Relaxed structures from a DFT study of F on O's site in a stack of amorphous SiO2 between Mo(110) electrodes with 1.8 more O per nm²

They can include metastable forms and reference structures, such as a clean host or a free molecule. Learned potentials proposed many of the starting structures, and made any amorphous part.

A periodic cell (FMo80O87Si42), relaxed in r2SCAN:
210
Lattice="10.3305 0 0 -0.961 10.8722 0 0.6395 -0.0669 28.3016" pbc="T T T"
Mo 0.252 2.494 0.025
Mo 8.008 3.094 0.046
Mo 5.302 3.792 0.031
Mo 2.78 4.292 0.003
Mo 5.073 6.432 0.012
Mo 2.416 7.196 0.037
Mo -0.287 7.754 0.008
Mo 8.187 0.425 0.053
Mo 2.951 1.723 0.097
Mo 7.32 8.537 0.105
Mo 2.078 9.827 0.078
Mo -0.444 10.739 0.061
Mo 7.7 5.805 0.152
Mo 4.383 -0.004 2.155
Mo 9.363 1.385 2.211
Mo 6.734 2.087 2.195
Mo 4.137 2.737 2.223
Mo 1.448 3.44 2.216
Mo 9.14 4.105 2.237
Mo 6.502 4.792 2.203
Mo 3.856 5.474 2.169
Mo 1.198 6.15 2.218
Mo 8.905 6.82 2.208
Mo 6.21 7.523 2.177
Mo 3.618 8.175 2.198
Mo 0.969 8.888 2.179
Mo 8.67 9.54 2.175
Mo 6.005 10.261 2.189
Mo 1.684 0.74 2.261
Mo 8.176 0.383 4.423
Mo 5.541 1.047 4.43
Mo 2.886 1.716 4.436
Mo 7.942 3.087 4.438
Mo 5.291 3.762 4.45
Mo 2.646 4.443 4.432
Mo 7.686 5.809 4.439
Mo 5.036 6.481 4.426
Mo 2.409 7.168 4.423
Mo -0.236 7.848 4.429
Mo 7.449 8.535 4.416
Mo 4.818 9.198 4.407
Mo 2.167 9.885 4.432
Mo -0.485 10.58 4.435
Mo 0.232 2.434 4.466
Mo 0.006 5.141 4.468
Mo 4.361 0.034 6.598
Mo 6.255 7.527 6.617
Mo 0.975 8.877 6.624
Mo 6.018 10.21 6.645
Mo 1.666 0.741 6.688
Mo 9.369 1.403 6.724
Mo 6.72 2.077 6.695
Mo 4.07 2.754 6.685
Mo 1.434 3.434 6.675
Mo 9.112 4.129 6.705
Mo 6.479 4.771 6.652
Mo 3.819 5.484 6.661
Mo 1.194 6.146 6.705
Mo 8.873 6.859 6.663
Mo 3.605 8.165 6.668
Mo 8.659 9.57 6.675
Mo 5.555 1.001 8.746
Mo 5.106 6.46 8.74
Mo 2.163 9.879 8.738
Mo 8.229 0.452 8.842
Mo 2.938 1.623 8.773
Mo -0.06 5.096 8.816
Mo 7.662 5.917 8.783
Mo -0.279 7.896 8.823
Mo 4.809 9.278 8.763
Mo 0.138 2.547 8.943
Mo 7.799 3.095 8.904
Mo 5.193 3.91 8.944
Mo 2.546 4.334 8.925
Mo 2.455 7.26 8.921
Mo 7.336 8.579 8.911
Mo -0.438 10.407 8.925
O 1.828 2.704 10.037
O 9.339 6.314 10.326
O 9.83 0.767 10.42
O 4.001 6.932 10.511
O 6.384 3.205 10.619
O 6.953 8.44 10.848
Si 1.117 8.958 10.793
Si 4.161 5.325 10.893
O 2.617 4.965 11.424
O 0.678 7.723 11.826
Si 9.789 6.658 11.875
Si 9.67 0.686 12.044
Si 6.44 4.018 12.021
O 1.575 10.038 11.968
O 8.021 4.556 12.216
O 5.189 5.031 12.178
Si 7.505 8.639 12.325
O 8.809 1.962 12.548
O 0.192 5.328 12.54
O 8.145 10.126 12.493
Si 1.708 4.766 12.726
O 8.564 7.42 12.666
O 0.703 0.854 12.862
O 3.894 10.025 13.122
O 1.754 3.217 13.216
Si 8.295 3.3 13.266
O 6.657 3.08 13.393
O 6.276 8.669 13.414
Si 2.29 10.208 13.371
Si 1.568 1.74 13.854
O 2.426 5.591 13.926
O 2.906 0.819 14.039
Si 5.033 9.406 14.092
O 1.873 9.042 14.458
O 9.166 3.687 14.586
O 5.468 10.719 14.974
O 4.326 8.345 15.103
O 0.799 2.041 15.296
O 5.227 2.354 15.508
Si 2.392 5.394 15.509
Si 2.791 8.376 15.613
Si 10.291 3.372 15.729
Si 6.157 1.054 15.947
O 3.793 4.599 15.933
O 1.062 4.56 15.968
O 2.37 6.888 16.127
O 7.609 1.691 16.272
Si 4.795 3.517 16.505
O 2.71 9.362 16.891
O 9.414 3.249 17.146
O 6.65 3.959 17.262
O 5.481 6.318 17.328
O 5.502 0.65 17.378
Si 7.938 2.681 17.477
O 0.246 9.895 17.666
O 4.241 2.956 17.893
Si 6.658 5.447 18.09
Si 1.807 9.972 18.053
F 8.194 10.718 18.13
O 8.191 5.918 18.22
O 3.097 0.655 18.372
Si 4.491 1.423 18.398
Si 9.383 9.896 18.75
Si 4.667 6.521 18.792
O 7.649 2.064 18.942
O 3.118 6.061 18.908
O 8.882 8.374 18.919
O 0.394 6.454 19.142
O 4.904 8.042 19.244
Si 9.141 6.817 19.253
O 2.111 9.142 19.385
O 5.784 5.474 19.484
O 5.216 1.497 19.826
Si 1.809 6.133 19.926
O 5.967 10.415 19.96
Si 6.791 1.167 20.063
O -0.443 10.621 20.1
Si 5.342 9.004 20.488
O 1.613 4.729 20.682
O 8.559 6.551 20.721
Si 2.401 8.845 20.944
O 2.186 7.243 21.041
O 6.491 8.226 21.309
O 3.943 9.252 21.302
O 7.203 1.645 21.522
Si -0.112 10.419 21.695
Si 7.46 7.009 21.821
O 1.283 9.59 21.825
Si 1.396 4.218 22.209
O 6.559 5.752 22.207
O 8.878 9.671 22.204
O 10.393 3.287 22.28
O 1.09 0.896 22.532
O 2.63 3.235 22.636
Si 7.481 1.516 23.111
O 1.343 5.48 23.219
O 8.236 7.435 23.167
O 9.036 1.156 23.323
Si 10.433 1.97 23.256
O 4.968 4.133 23.255
Si 5.827 5.444 23.607
Si 8.452 8.97 23.612
O 6.509 0.446 23.824
O 7.329 2.96 23.77
Si 3.651 3.452 23.873
O 4.887 6.657 24.052
O 7.108 9.396 24.398
O 9.776 9.199 24.51
O 4.396 9.069 24.641
O 0.514 2.485 24.728
O 4.062 2.171 24.76
O 6.888 5.202 24.822
Si 1.816 5.586 24.805
O 3.012 4.5 24.917
Si 5.678 10.062 24.863
O 2.482 7.087 24.987
Si 4.062 7.546 25.122
Si 7.295 3.686 25.204
O 0.487 5.023 25.6
O 8.704 3.505 25.976
O 6.117 3.039 26.119
Si 10.421 3.42 26.055
Si 9.854 9.293 26.109
Si 4.55 2.344 26.347
O 5.685 10.462 26.427
O 4.601 7.407 26.671
O 9.218 7.928 26.743
O 9.098 10.605 26.7
O 1.011 9.375 26.805
O 2.417 5.565 27.195
Mo 5.474 9.089 28.133
Mo 6.158 0.847 28.243
Mo 0.728 5.139 28.29

A periodic cell (FMo80O87Si42), relaxed in r2SCAN:
210
Lattice="10.3305 0 0 -0.961 10.8722 0 0.6395 -0.0669 28.3016" pbc="T T T"
Mo 0.248 2.499 0.026
Mo 8 3.094 0.048
Mo 5.295 3.786 0.029
Mo 2.778 4.296 0.002
Mo 5.075 6.43 0.007
Mo 2.411 7.198 0.04
Mo 8.197 0.424 0.052
Mo 2.954 1.72 0.096
Mo 7.695 5.801 0.149
Mo 7.33 8.53 0.095
Mo 2.081 9.826 0.071
Mo -0.44 10.737 0.055
Mo 4.386 -0.004 2.151
Mo 9.369 1.382 2.207
Mo 6.739 2.085 2.194
Mo 4.142 2.739 2.222
Mo 1.45 3.441 2.211
Mo 9.144 4.105 2.234
Mo 6.505 4.793 2.203
Mo 3.861 5.473 2.166
Mo 1.203 6.153 2.215
Mo 8.913 6.821 2.202
Mo 6.218 7.52 2.178
Mo 3.625 8.175 2.196
Mo 0.973 8.888 2.173
Mo 8.676 9.537 2.17
Mo 6.013 10.257 2.183
Mo 1.689 0.738 2.259
Mo 8.189 0.378 4.421
Mo 5.552 1.045 4.427
Mo 2.897 1.715 4.435
Mo 7.955 3.084 4.435
Mo 5.303 3.76 4.448
Mo 2.66 4.443 4.431
Mo 7.699 5.807 4.434
Mo 5.05 6.48 4.424
Mo 2.422 7.167 4.419
Mo -0.223 7.847 4.428
Mo 7.463 8.533 4.411
Mo 4.828 9.196 4.405
Mo 2.181 9.884 4.43
Mo -0.472 10.578 4.431
Mo 0.245 2.434 4.462
Mo 0.019 5.14 4.466
Mo 4.372 0.029 6.603
Mo 6.499 4.767 6.649
Mo 6.274 7.52 6.605
Mo 1.002 8.875 6.623
Mo 6.039 10.205 6.644
Mo 1.681 0.737 6.684
Mo 9.386 1.398 6.717
Mo 6.736 2.069 6.689
Mo 4.086 2.753 6.685
Mo 1.454 3.429 6.676
Mo 9.13 4.125 6.695
Mo 3.838 5.479 6.661
Mo 1.215 6.14 6.703
Mo 8.89 6.856 6.659
Mo 3.629 8.163 6.662
Mo 8.678 9.562 6.686
Mo 5.573 1.003 8.742
Mo 5.143 6.469 8.743
Mo 4.838 9.256 8.747
Mo 2.18 9.899 8.739
Mo 8.238 0.457 8.845
Mo 2.96 1.631 8.775
Mo -0.031 5.088 8.808
Mo 7.692 5.923 8.773
Mo -0.249 7.887 8.835
Mo 0.174 2.551 8.924
Mo 7.84 3.076 8.891
Mo 5.233 3.906 8.945
Mo 2.595 4.35 8.938
Mo 2.492 7.267 8.925
Mo 7.357 8.575 8.936
Mo -0.406 10.394 8.908
O 1.849 2.716 10.037
O 9.354 6.281 10.323
O 9.803 0.679 10.403
O 4.11 6.934 10.534
O 6.472 3.203 10.61
Si 1.197 8.763 10.787
Si 4.278 5.323 10.904
O 7.102 8.492 10.892
O 2.706 4.984 11.369
Si 9.821 6.548 11.882
O 0.708 7.618 11.89
O 1.732 9.878 11.889
Si 9.793 0.605 12.033
Si 6.531 3.945 12.05
O 5.288 4.979 12.197
O 8.115 4.453 12.303
Si 7.643 8.595 12.383
O 0.242 5.186 12.459
O 0.923 0.874 12.62
O 8.914 1.825 12.631
O 8.397 10.03 12.585
Si 1.791 4.737 12.662
O 8.61 7.298 12.701
O 4.048 9.908 13.042
O 1.97 3.199 13.139
Si 8.363 3.163 13.327
Si 2.451 10.119 13.282
O 6.722 2.937 13.372
O 6.429 8.664 13.483
Si 1.785 1.69 13.673
O 3.111 0.768 13.854
O 2.397 5.617 13.875
Si 5.141 9.375 14.106
O 1.991 9.054 14.452
O 9.23 3.478 14.682
O 5.495 10.72 14.972
O 1.015 1.897 15.122
O 4.408 8.319 15.102
O 5.36 2.362 15.513
Si 2.406 5.353 15.453
Si 2.872 8.333 15.607
Si 0.151 3.152 15.683
O 3.78 4.567 15.827
O 1.105 4.452 15.919
Si 6.234 1.069 15.955
O 2.371 6.855 16.077
O 7.759 1.532 16.335
Si 4.907 3.613 16.443
O 6.287 4.39 16.902
O 2.785 9.282 16.93
O 9.875 2.669 17.18
O 5.601 0.641 17.389
O 5.229 6.745 17.363
Si 8.663 1.719 17.61
O 0.348 10.006 17.636
F 9.364 0.099 17.823
O 4.267 2.959 17.787
Si 6.39 5.677 17.884
O 7.946 6.141 18.088
Si 1.923 9.991 18.059
O 3.246 0.647 18.42
Si 4.604 1.496 18.357
O 8.779 8.551 18.748
Si 9.496 9.964 18.695
Si 4.448 6.625 18.823
O 2.893 6.156 18.925
O 7.947 1.745 19.038
O 0.181 6.566 19.117
Si 8.924 6.953 19.13
O 5.576 5.508 19.327
O 2.013 9.172 19.426
O 4.659 8.059 19.5
O 5.37 1.649 19.769
Si 1.587 6.222 19.93
Si 6.848 1.11 20.13
O 5.851 10.361 20.069
O 9.745 10.739 20.062
O 8.329 6.779 20.6
O 1.37 4.825 20.7
Si 5.152 9.025 20.688
Si 2.246 8.894 21.002
O 1.967 7.305 21.08
O 6.285 8.28 21.546
O 3.745 9.345 21.464
O 7.257 1.605 21.578
Si -0.261 10.525 21.689
Si 7.352 7.082 21.848
O 1.097 9.666 21.813
Si 1.259 4.314 22.24
O 6.553 5.758 22.225
O 8.728 9.793 22.201
O 10.257 3.38 22.37
O 0.974 1.01 22.488
O 2.515 3.331 22.617
O 8.245 7.487 23.127
Si 7.448 1.534 23.181
O 4.88 4.178 23.203
Si 10.368 2.054 23.323
O 1.247 5.562 23.265
O 8.994 1.218 23.498
Si 5.762 5.459 23.599
Si 8.401 9.02 23.61
O 7.224 2.999 23.765
Si 3.566 3.509 23.842
O 6.468 0.458 23.867
O 4.833 6.692 24.026
O 7.065 9.393 24.429
O 9.743 9.264 24.477
O 3.994 2.232 24.73
O 4.358 9.093 24.678
O 0.543 2.547 24.771
O 6.788 5.215 24.845
Si 1.764 5.642 24.84
O 2.96 4.556 24.904
Si 5.645 10.071 24.899
O 2.444 7.135 25.018
Si 4.034 7.562 25.135
Si 7.236 3.707 25.211
O 0.446 5.075 25.657
O 8.667 3.528 25.937
O 6.083 3.014 26.128
Si 10.38 3.464 26.087
Si 9.854 9.326 26.083
Si 4.483 2.375 26.325
O 5.674 10.476 26.459
O 4.601 7.393 26.668
O 9.222 7.956 26.709
O 9.105 10.634 26.692
O 1.014 9.399 26.777
O 2.417 5.573 27.191
Mo 6.158 0.858 28.243
Mo 5.479 9.086 28.15
Mo 0.723 5.143 28.28
Mo 0.339 7.693 28.291

A periodic cell (FMo80O87Si42), relaxed in r2SCAN:
210
Lattice="10.3305 0 0 -0.961 10.8722 0 0.6395 -0.0669 28.3016" pbc="T T T"
Mo 0.25 2.501 0.028
Mo 8.003 3.098 0.048
Mo 5.3 3.79 0.029
Mo 2.78 4.301 0.003
Mo 5.079 6.434 0.007
Mo 2.417 7.201 0.039
Mo 8.2 0.428 0.056
Mo 2.957 1.724 0.097
Mo 7.701 5.807 0.148
Mo 7.335 8.534 0.096
Mo 2.085 9.829 0.073
Mo -0.437 10.738 0.053
Mo 4.39 0.001 2.152
Mo 9.374 1.386 2.207
Mo 6.743 2.09 2.195
Mo 4.147 2.742 2.223
Mo 1.455 3.445 2.211
Mo 9.149 4.109 2.235
Mo 6.509 4.797 2.203
Mo 3.866 5.477 2.167
Mo 1.207 6.156 2.215
Mo 8.918 6.824 2.202
Mo 6.223 7.524 2.178
Mo 3.63 8.179 2.197
Mo 0.978 8.892 2.174
Mo 8.681 9.541 2.17
Mo 6.017 10.262 2.184
Mo 1.693 0.741 2.259
Mo 8.194 0.383 4.422
Mo 5.557 1.049 4.428
Mo 2.902 1.719 4.435
Mo 7.959 3.089 4.436
Mo 5.308 3.765 4.448
Mo 2.665 4.447 4.432
Mo 7.705 5.812 4.435
Mo 5.055 6.484 4.425
Mo 2.427 7.171 4.42
Mo -0.218 7.851 4.428
Mo 7.468 8.537 4.411
Mo 4.833 9.2 4.406
Mo 2.185 9.888 4.431
Mo -0.467 10.582 4.433
Mo 0.25 2.438 4.463
Mo 0.024 5.144 4.466
Mo 4.377 0.033 6.604
Mo 6.279 7.524 6.606
Mo 1.006 8.88 6.624
Mo 6.044 10.21 6.645
Mo 1.686 0.741 6.685
Mo 9.391 1.403 6.718
Mo 6.741 2.073 6.69
Mo 4.091 2.757 6.686
Mo 1.459 3.433 6.676
Mo 9.135 4.129 6.696
Mo 6.504 4.771 6.651
Mo 3.843 5.483 6.663
Mo 1.22 6.144 6.704
Mo 8.895 6.86 6.66
Mo 3.634 8.167 6.663
Mo 8.683 9.566 6.687
Mo 5.579 1.008 8.744
Mo 5.148 6.472 8.745
Mo 4.844 9.261 8.749
Mo 2.185 9.904 8.742
Mo 8.243 0.461 8.846
Mo 2.966 1.634 8.776
Mo -0.027 5.093 8.809
Mo 7.696 5.927 8.774
Mo -0.245 7.891 8.836
Mo 0.179 2.556 8.925
Mo 7.845 3.081 8.893
Mo 5.237 3.91 8.947
Mo 2.598 4.353 8.939
Mo 2.497 7.271 8.926
Mo 7.361 8.579 8.937
Mo -0.402 10.398 8.91
O 1.854 2.719 10.038
O 9.357 6.286 10.323
O 9.807 0.683 10.404
O 4.113 6.936 10.535
O 6.474 3.205 10.611
Si 1.202 8.766 10.789
Si 4.28 5.326 10.906
O 7.1 8.492 10.892
O 2.707 4.989 11.37
Si 9.823 6.552 11.883
O 0.711 7.621 11.891
O 1.741 9.878 11.893
Si 9.794 0.608 12.033
Si 6.531 3.946 12.053
O 5.287 4.979 12.2
O 8.114 4.457 12.307
Si 7.641 8.598 12.384
O 0.241 5.19 12.46
O 0.924 0.867 12.624
O 8.921 1.833 12.63
O 8.389 10.036 12.584
Si 1.791 4.74 12.662
O 8.612 7.304 12.702
O 1.966 3.199 13.134
O 4.052 9.914 13.051
Si 8.364 3.167 13.329
Si 2.455 10.123 13.288
O 6.723 2.936 13.373
O 6.43 8.662 13.486
Si 1.785 1.692 13.673
O 3.113 0.773 13.855
O 2.397 5.616 13.877
Si 5.143 9.374 14.113
O 1.994 9.06 14.46
O 9.229 3.482 14.684
O 5.499 10.713 14.987
O 1.016 1.901 15.121
O 4.409 8.316 15.106
O 5.353 2.356 15.515
Si 2.404 5.354 15.456
Si 2.873 8.334 15.613
Si 0.151 3.154 15.684
O 3.775 4.562 15.829
O 1.101 4.456 15.921
Si 6.234 1.069 15.962
O 2.37 6.857 16.079
O 7.757 1.542 16.336
Si 4.892 3.601 16.45
O 6.272 4.372 16.921
O 2.791 9.283 16.939
O 9.88 2.666 17.18
O 5.606 0.644 17.399
O 5.216 6.731 17.365
Si 8.668 1.715 17.608
O 0.355 10.044 17.623
F 9.359 0.09 17.802
O 4.237 2.938 17.784
Si 6.377 5.666 17.893
O 7.933 6.131 18.092
Si 1.923 9.982 18.069
Si 4.614 1.494 18.376
O 3.28 0.613 18.488
O 8.796 8.543 18.706
Si 9.498 9.965 18.675
Si 4.434 6.617 18.825
O 2.881 6.144 18.93
O 7.967 1.733 19.041
O 0.168 6.545 19.123
Si 8.917 6.952 19.121
O 5.563 5.505 19.337
O 1.953 9.123 19.416
O 4.642 8.056 19.495
O 5.399 1.687 19.772
Si 1.575 6.206 19.935
Si 6.862 1.109 20.131
O 5.827 10.362 20.058
O 9.723 10.728 20.054
O 8.311 6.818 20.592
O 1.36 4.809 20.705
Si 5.127 9.028 20.681
Si 2.217 8.876 20.995
O 1.958 7.285 21.09
O 3.712 9.352 21.442
O 7.293 1.581 21.58
O 6.254 8.288 21.553
Si -0.283 10.519 21.682
Si 7.332 7.095 21.843
O 1.068 9.649 21.806
Si 1.253 4.305 22.247
O 6.544 5.762 22.214
O 8.703 9.798 22.203
O 10.25 3.373 22.382
O 0.961 1.003 22.48
O 2.51 3.322 22.622
O 8.226 7.491 23.125
Si 7.454 1.524 23.187
O 4.875 4.178 23.196
Si 10.369 2.046 23.333
O 1.243 5.554 23.271
O 8.996 1.214 23.532
Si 5.76 5.458 23.591
Si 8.389 9.021 23.613
O 7.216 2.992 23.757
Si 3.566 3.507 23.842
O 6.464 0.452 23.864
O 4.833 6.69 24.027
O 7.058 9.389 24.441
O 9.735 9.259 24.476
O 4 2.232 24.731
O 4.351 9.091 24.677
O 0.558 2.541 24.776
O 6.791 5.212 24.832
Si 1.764 5.638 24.844
O 2.963 4.554 24.905
Si 5.636 10.069 24.901
O 2.443 7.132 25.017
Si 4.032 7.559 25.135
Si 7.238 3.704 25.202
O 0.448 5.071 25.664
O 8.671 3.523 25.925
O 6.087 3.017 26.128
Si 10.381 3.458 26.088
Si 9.852 9.321 26.082
Si 4.487 2.379 26.325
O 5.664 10.477 26.46
O 4.602 7.392 26.668
O 9.225 7.95 26.712
O 9.103 10.627 26.695
O 1.012 9.396 26.773
O 2.421 5.576 27.19
Mo 6.16 0.862 28.244
Mo 5.481 9.09 28.152
Mo 0.726 5.144 28.278
Mo 0.348 7.7 28.291

A periodic cell (FMo80O87Si42, net moment 1 μB), relaxed in r2SCAN:
210
Lattice="10.3305 0 0 -0.961 10.8722 0 0.6395 -0.0669 28.3016" pbc="T T T"
Mo 0.261 2.458 0.01
Mo 8.015 3.123 0.049
Mo 2.794 4.307 0.048
Mo 5.133 6.454 0.029
Mo 7.38 8.575 0.044
Mo -0.437 10.688 0.025
Mo 8.177 0.477 0.122
Mo 2.965 1.734 0.104
Mo 5.346 3.788 0.052
Mo 7.766 5.897 0.085
Mo 2.461 7.215 0.057
Mo -0.07 7.814 0.062
Mo 2.127 9.892 0.167
Mo 4.406 0.011 2.171
Mo 9.396 1.399 2.209
Mo 6.755 2.117 2.23
Mo 4.164 2.748 2.241
Mo 1.471 3.444 2.218
Mo 9.163 4.125 2.224
Mo 6.535 4.807 2.217
Mo 3.895 5.481 2.183
Mo 1.233 6.149 2.243
Mo 8.927 6.828 2.191
Mo 6.256 7.53 2.184
Mo 3.652 8.183 2.224
Mo 0.999 8.889 2.23
Mo 8.704 9.544 2.175
Mo 6.04 10.268 2.192
Mo 1.694 0.742 2.268
Mo 8.215 0.399 4.436
Mo 5.581 1.07 4.448
Mo 2.927 1.733 4.449
Mo 7.988 3.106 4.443
Mo 2.691 4.457 4.446
Mo 7.731 5.829 4.439
Mo 5.078 6.505 4.438
Mo 2.455 7.179 4.443
Mo -0.197 7.869 4.444
Mo 7.489 8.551 4.423
Mo 4.851 9.22 4.431
Mo 0.269 2.453 4.476
Mo 5.33 3.791 4.462
Mo 0.043 5.162 4.47
Mo 2.21 9.903 4.454
Mo -0.448 10.603 4.454
Mo 4.394 0.05 6.624
Mo 6.301 7.542 6.621
Mo 1.028 8.895 6.639
Mo 1.702 0.759 6.7
Mo 9.405 1.426 6.731
Mo 6.759 2.092 6.705
Mo 4.108 2.775 6.706
Mo 1.475 3.453 6.686
Mo 9.155 4.149 6.711
Mo 6.524 4.786 6.657
Mo 3.862 5.502 6.678
Mo 1.24 6.161 6.716
Mo 8.915 6.878 6.674
Mo 3.655 8.188 6.679
Mo 8.702 9.585 6.701
Mo 6.065 10.229 6.666
Mo 5.168 6.492 8.749
Mo 5.613 1.028 8.776
Mo 2.988 1.663 8.783
Mo -0.009 5.122 8.823
Mo 7.723 5.945 8.79
Mo 4.864 9.295 8.771
Mo 2.215 9.932 8.759
Mo 8.265 0.487 8.859
Mo 0.199 2.572 8.939
Mo 7.867 3.111 8.915
Mo 5.251 3.945 8.948
Mo 2.511 7.3 8.941
Mo -0.22 7.917 8.85
Mo -0.38 10.427 8.903
Mo 2.62 4.379 8.963
Mo 7.383 8.601 8.963
O 1.876 2.744 10.043
O 9.366 6.337 10.317
O 9.854 0.728 10.379
O 4.144 6.989 10.53
O 6.449 3.213 10.593
Si 1.227 8.796 10.819
Si 4.284 5.377 10.911
O 7.085 8.519 10.894
O 2.691 5.054 11.311
O 1.84 9.926 11.844
Si 9.806 6.598 11.895
O 0.669 7.7 11.916
Si 9.815 0.649 12.024
Si 6.525 3.958 12.046
O 5.281 4.997 12.185
O 8.106 4.472 12.256
O 0.244 5.239 12.421
Si 7.628 8.643 12.398
O 8.419 10.06 12.523
O 0.932 0.91 12.628
O 8.901 1.864 12.556
Si 1.795 4.792 12.635
O 8.579 7.328 12.693
O 1.981 3.246 13.044
O 4.119 10.049 13.074
Si 8.369 3.189 13.305
Si 2.514 10.211 13.272
O 6.725 2.958 13.352
O 6.437 8.745 13.498
Si 1.8 1.765 13.665
O 3.137 0.857 13.8
O 2.425 5.687 13.81
Si 5.197 9.523 14.17
O 2.03 9.129 14.399
O 9.257 3.522 14.612
O 6.602 -0.015 14.989
O 1.063 2.011 15.101
O 4.431 8.494 15.162
Si 2.395 5.437 15.405
O 5.277 2.377 15.468
Si 2.875 8.446 15.614
Si 0.149 3.232 15.685
O 1.066 4.58 15.819
O 3.719 4.588 15.782
Si 6.275 1.188 15.994
O 2.399 6.941 16.012
O 7.687 1.838 16.42
Si 4.838 3.625 16.402
O 6.213 4.438 16.794
O 2.685 9.372 16.923
O 9.888 2.822 17.152
O 5.202 6.756 17.312
O 5.561 0.671 17.359
Si 8.345 2.58 17.714
O 0.265 10.103 17.664
O 4.234 2.98 17.766
Si 6.373 5.684 17.818
F 8.14 10.621 17.92
O 7.929 6.136 18.01
Si 1.822 10.049 18.084
Si 4.591 1.519 18.357
O 3.24 0.667 18.496
Si 9.349 9.958 18.67
Si 4.422 6.609 18.764
O 2.882 6.086 18.873
O 8.943 8.421 18.855
O 7.995 1.72 19.089
O 0.163 6.329 19.098
Si 8.939 6.836 19.107
O 5.57 5.515 19.271
O 4.575 8.048 19.442
O 1.945 9.15 19.404
O 5.391 1.701 19.747
Si 1.588 6.113 19.889
Si 6.862 1.109 20.093
O 5.764 10.356 20.061
O 9.676 10.687 20.084
O 8.282 6.599 20.557
Si 5.087 9.004 20.627
O 1.46 4.723 20.708
O 1.921 7.23 21.022
Si 2.185 8.827 20.961
O 6.247 8.224 21.439
O 3.687 9.264 21.45
O 7.221 1.529 21.601
Si 7.273 6.996 21.739
Si -0.305 10.451 21.662
O 1.037 9.562 21.821
Si 1.283 4.226 22.23
O 6.427 5.712 22.169
O 8.69 9.745 22.253
O 10.27 3.31 22.369
O 0.953 0.914 22.52
O 2.521 3.242 22.666
O 8.132 7.392 23.055
Si 7.431 1.493 23.181
Si 10.357 1.98 23.315
O 4.877 4.131 23.282
O 1.25 5.478 23.269
O 8.971 1.176 23.54
Si 5.744 5.443 23.593
Si 8.296 8.903 23.574
O 7.233 2.968 23.772
O 6.441 0.457 23.931
Si 3.563 3.445 23.883
O 4.823 6.665 24.078
O 6.97 9.297 24.41
O 9.586 9.01 24.551
O 4.287 9.081 24.722
O 4.008 2.171 24.776
O 0.521 2.503 24.774
O 6.829 5.224 24.803
Si 1.764 5.583 24.824
Si 5.598 10.036 24.903
O 2.945 4.487 24.95
O 2.425 7.076 25.042
Si 7.25 3.716 25.185
Si 4.003 7.539 25.156
O 0.472 5.044 25.708
O 8.665 3.541 25.964
O 6.081 3.086 26.139
Si 10.378 3.424 26.075
Si 9.723 8.971 26.131
Si 4.539 2.342 26.337
O 5.671 10.424 26.479
O 4.581 7.4 26.707
O 0.873 9.258 26.74
O 9.241 7.557 26.832
O 8.797 10.082 26.923
O 2.475 5.567 27.231
Mo 6.169 0.872 28.24
Mo 5.515 9.097 28.152
Mo 0.776 5.094 28.278
